Relaxed point defects in LiC (Immm)

Each is one defect in a periodic cell, named by the atoms that it adds and removes. Nearby atoms may have rearranged, and its site needn't be the most stable one. Unless it was free, the lattice is the bulk crystal's, which may come from another functional.

One interstitial Li atom (C64Li65, charge +1), relaxed in r2SCAN:
129
Lattice="3.6108 -4.8226 -10.7167 -9.027 2.4113 -8.0375 -1.8054 12.0564 -2.6792" pbc="T T T"
C -5.386 -1.786 -18.772
C -5.42 3.035 -18.75
C -5.421 6.609 -18.751
C -5.425 7.861 -18.751
C -5.421 1.784 -18.749
Li -5.394 0.008 -17.483
Li -5.413 4.821 -17.472
Li -5.389 9.643 -17.469
Li -3.61 7.235 -17.354
Li -3.631 2.414 -17.341
Li -7.198 7.216 -17.347
C -3.62 -0.629 -16.069
C -3.623 0.623 -16.067
C -7.222 4.177 -16.074
C -3.611 4.2 -16.061
C -7.228 5.429 -16.078
C -3.607 5.452 -16.057
C -7.197 9.014 -16.059
C -3.597 9.02 -16.059
C -7.196 10.267 -16.057
Li -7.211 2.395 -14.793
Li -3.609 2.411 -14.787
Li -7.236 7.216 -14.795
Li -3.613 7.236 -14.805
Li 0.008 7.235 -14.807
Li -5.396 0.006 -14.664
Li -1.802 0 -14.672
Li -5.425 4.814 -14.684
Li -1.804 4.824 -14.676
Li -5.404 9.662 -14.674
C -1.797 -1.785 -13.385
C -5.418 1.785 -13.397
C -1.804 1.788 -13.389
C -5.416 3.036 -13.393
C -1.805 3.039 -13.388
C -5.444 6.612 -13.412
C -5.443 7.864 -13.41
C -9.031 11.427 -13.409
C -9.026 12.679 -13.406
C -1.802 6.613 -13.299
C -1.803 7.867 -13.304
Li -5.408 0.008 -12.105
Li -1.803 0.007 -12.112
Li 1.808 0.004 -12.115
Li -5.438 4.814 -12.126
Li -1.803 4.773 -12.142
Li 1.832 4.812 -12.126
Li -3.79 7.233 -12.088
Li 0.182 7.232 -12.086
Li -9.027 9.644 -12.113
Li -5.44 9.663 -12.122
Li 0.007 -2.4 -12
Li -7.223 2.411 -12.002
Li -3.622 2.427 -11.997
Li 0.017 2.428 -11.999
Li -7.25 7.236 -11.999
Li -7.224 12.059 -11.996
C -3.605 -0.607 -10.711
C 0.001 -0.605 -10.709
C -3.611 0.646 -10.715
C -0.001 0.647 -10.711
C -7.21 4.199 -10.722
C -3.609 4.273 -10.716
C 0.002 4.271 -10.716
C -7.212 5.451 -10.72
C -3.514 5.522 -10.715
C -0.096 5.52 -10.713
Li -1.809 7.242 -10.732
C -3.509 8.946 -10.719
C -0.098 8.945 -10.713
C -7.212 9.018 -10.717
C -3.613 10.194 -10.714
C -7.216 10.27 -10.717
Li 0.001 -2.35 -9.467
Li -7.2 2.408 -9.448
Li -3.623 2.424 -9.432
Li 0.012 2.424 -9.432
Li -7.245 7.235 -9.434
Li -7.222 12.058 -9.434
Li -1.819 -0.013 -9.319
Li 1.818 -0.013 -9.321
Li -9.015 4.831 -9.328
Li -5.437 4.815 -9.306
Li -1.805 4.765 -9.286
Li -3.779 7.233 -9.335
Li 0.164 7.23 -9.337
Li -9.025 9.644 -9.317
Li -5.44 9.655 -9.304
Li -1.806 9.693 -9.286
C -1.807 6.602 -8.123
C -1.81 7.855 -8.125
C 1.804 -1.862 -8.039
C -5.411 1.787 -8.039
C -1.805 1.764 -8.041
C -5.41 3.039 -8.04
C -1.807 3.016 -8.043
C -5.444 6.608 -8.017
C -5.445 7.86 -8.017
C -5.415 11.429 -8.036
Li -1.823 -0.017 -6.752
Li -1.813 4.811 -6.751
Li -1.808 9.644 -6.752
Li -5.427 4.814 -6.744
Li -5.428 9.654 -6.744
Li -7.196 2.41 -6.638
Li -3.613 2.407 -6.636
Li -0.002 2.404 -6.639
Li -3.619 7.233 -6.619
Li 0.002 7.232 -6.623
C -0.001 -0.628 -5.363
C -3.613 0.624 -5.356
C -0.002 0.623 -5.363
C -3.612 4.198 -5.361
C -0.009 4.196 -5.366
C -3.611 5.45 -5.366
C -0.015 5.448 -5.371
C -3.606 9.019 -5.361
C -3.616 10.271 -5.35
Li -3.607 2.412 -4.076
Li -0.004 2.411 -4.079
Li -3.608 7.231 -4.072
Li -1.808 0.003 -3.96
Li -1.81 4.821 -3.958
Li -1.792 9.636 -3.969
C -1.806 1.784 -2.667
C -1.804 3.036 -2.672
C -1.803 6.609 -2.678
C -1.806 7.861 -2.677
C -1.774 11.43 -2.697
